Relaxed crystal structures

SrLa2Al2O7 (I4mm), relaxed in HSE06:
{"group": "I4mm", "cell": {"a": 3.771, "c": 19.994}, "sites": [["La", "2a", 0, 0, 0.502], ["Sr", "2a", 0, 0, 0.6793], ["La", "2a", 0, 0, 0.3144], ["Al", "2a", 0, 0, 0.0954], ["Al", "2a", 0, 0, 0.9031], ["O", "2a", 0, 0, 0.9966], ["O", "4b", 0, 0.5, 0.0902], ["O", "4b", 0, 0.5, 0.9005], ["O", "2a", 0, 0, 0.195], ["O", "2a", 0, 0, 0.8034]]}

CaLa2Al2O7 (I4/mmm), relaxed in HSE06:
{"group": "I4/mmm", "cell": {"a": 3.706, "c": 20.528}, "sites": [["Ca", "2b", 0, 0, 0.5], ["La", "4e", 0, 0, 0.3206], ["Al", "4e", 0, 0, 0.0879], ["O", "2a", 0, 0, 0], ["O", "8g", 0, 0.5, 0.0977], ["O", "4e", 0, 0, 0.2011]]}

RaLa2Al2O7 (I4/mmm), relaxed in HSE06:
{"group": "I4/mmm", "cell": {"a": 3.85, "c": 20.453}, "sites": [["Ra", "2b", 0, 0, 0.5], ["La", "4e", 0, 0, 0.3184], ["Al", "4e", 0, 0, 0.0954], ["O", "2a", 0, 0, 0], ["O", "8g", 0, 0.5, 0.1047], ["O", "4e", 0, 0, 0.2007]]}

La2Be2SiO7 (P-421m), relaxed in HSE06:
{"group": "P-42_1m", "cell": {"a": 7.555, "c": 4.934}, "sites": [["La", "4e", 0.3379, 0.1621, 0.5039], ["Si", "2a", 0, 0, 0], ["Be", "4e", 0.1338, 0.3662, 0.967], ["O", "2c", 0.5, 0, 0.1655], ["O", "4e", 0.1405, 0.3595, 0.2864], ["O", "8f", 0.0754, 0.1645, 0.8161]]}

La2Be2GeO7 (P-421m), relaxed in HSE06:
{"group": "P-42_1m", "cell": {"a": 7.666, "c": 4.954}, "sites": [["La", "4e", 0.3391, 0.1609, 0.5023], ["Ge", "2a", 0, 0, 0], ["Be", "4e", 0.1324, 0.3676, 0.9624], ["O", "2c", 0.5, 0, 0.167], ["O", "4e", 0.1418, 0.3582, 0.2805], ["O", "8f", 0.077, 0.1734, 0.8027]]}

La2Be2TiO7 (P-421m), relaxed in HSE06:
{"group": "P-42_1m", "cell": {"a": 7.73, "c": 4.959}, "sites": [["La", "4e", 0.3392, 0.1608, 0.5033], ["Ti", "2a", 0, 0, 0], ["Be", "4e", 0.1317, 0.3683, 0.9558], ["O", "2c", 0.5, 0, 0.1701], ["O", "4e", 0.143, 0.357, 0.2742], ["O", "8f", 0.0775, 0.1772, 0.7957]]}

La2MgB2O7 (P-421m), relaxed in HSE06:
{"group": "P-42_1m", "cell": {"a": 7.702, "c": 4.785}, "sites": [["La", "4e", 0.3336, 0.1664, 0.5113], ["Mg", "2a", 0, 0, 0], ["B", "4e", 0.1309, 0.3691, 0.9322], ["O", "2c", 0.5, 0, 0.1648], ["O", "4e", 0.1398, 0.3602, 0.2326], ["O", "8f", 0.0746, 0.2036, 0.7929]]}

La2BeB2O7 (P-421m), relaxed in HSE06:
{"group": "P-42_1m", "cell": {"a": 7.366, "c": 4.8}, "sites": [["La", "4e", 0.3318, 0.1682, 0.5102], ["Be", "2a", 0, 0, 0], ["B", "4e", 0.1356, 0.3644, 0.9524], ["O", "2c", 0.5, 0, 0.1544], ["O", "4e", 0.1377, 0.3623, 0.2512], ["O", "8f", 0.076, 0.1857, 0.8232]]}

La2BeAl2O7 (P-421m), relaxed in HSE06:
{"group": "P-42_1m", "cell": {"a": 7.695, "c": 5.161}, "sites": [["La", "4e", 0.3328, 0.1672, 0.5121], ["Be", "2a", 0, 0, 0], ["Al", "4e", 0.1469, 0.3531, 0.9646], ["O", "2c", 0.5, 0, 0.1749], ["O", "4e", 0.136, 0.364, 0.302], ["O", "8f", 0.089, 0.1557, 0.8161]]}

La2Be2SiO7 (P21), relaxed in HSE06:
{"group": "P2_1", "cell": {"a": 7.622, "b": 7.571, "c": 4.965, "beta": 89.41}, "sites": [["La", "2a", 0.1038, 0.162, 0.4973], ["La", "2a", 0.4351, 0.8244, 0.5244], ["Be", "2a", 0.7417, -0.0126, -0.0014], ["Si", "2a", 0.8885, 0.346, 0.9532], ["Be", "2a", 0.6034, 0.6307, 0.9627], ["O", "2a", 0.7406, 0.4788, 0.8371], ["O", "2a", 0.8887, 0.3528, 0.2783], ["O", "2a", 0.6171, 0.629, 0.2864], ["O", "2a", 0.8455, 0.1536, 0.8218], ["O", "2a", 0.0739, 0.4129, 0.8138], ["O", "2a", 0.6826, 0.8176, 0.8137], ["O", "2a", 0.4149, 0.5754, 0.8243]]}

La2Be2SiO7 (C2/c), relaxed in HSE06:
{"group": "C2/c", "cell": {"a": 7.77, "b": 9.892, "c": 7.764, "beta": 113.12}, "sites": [["La", "8f", 0.2733, 0.456, 0.5174], ["Si", "4e", 0.5, 0.2407, 0.25], ["Be", "8f", 0.89, 0.2765, 0.3623], ["O", "4e", 0, 0.3439, 0.25], ["O", "8f", 0.6756, 0.3393, 0.2719], ["O", "8f", 0.9727, 0.3548, 0.5708], ["O", "8f", 0.8937, 0.1139, 0.3667]]}
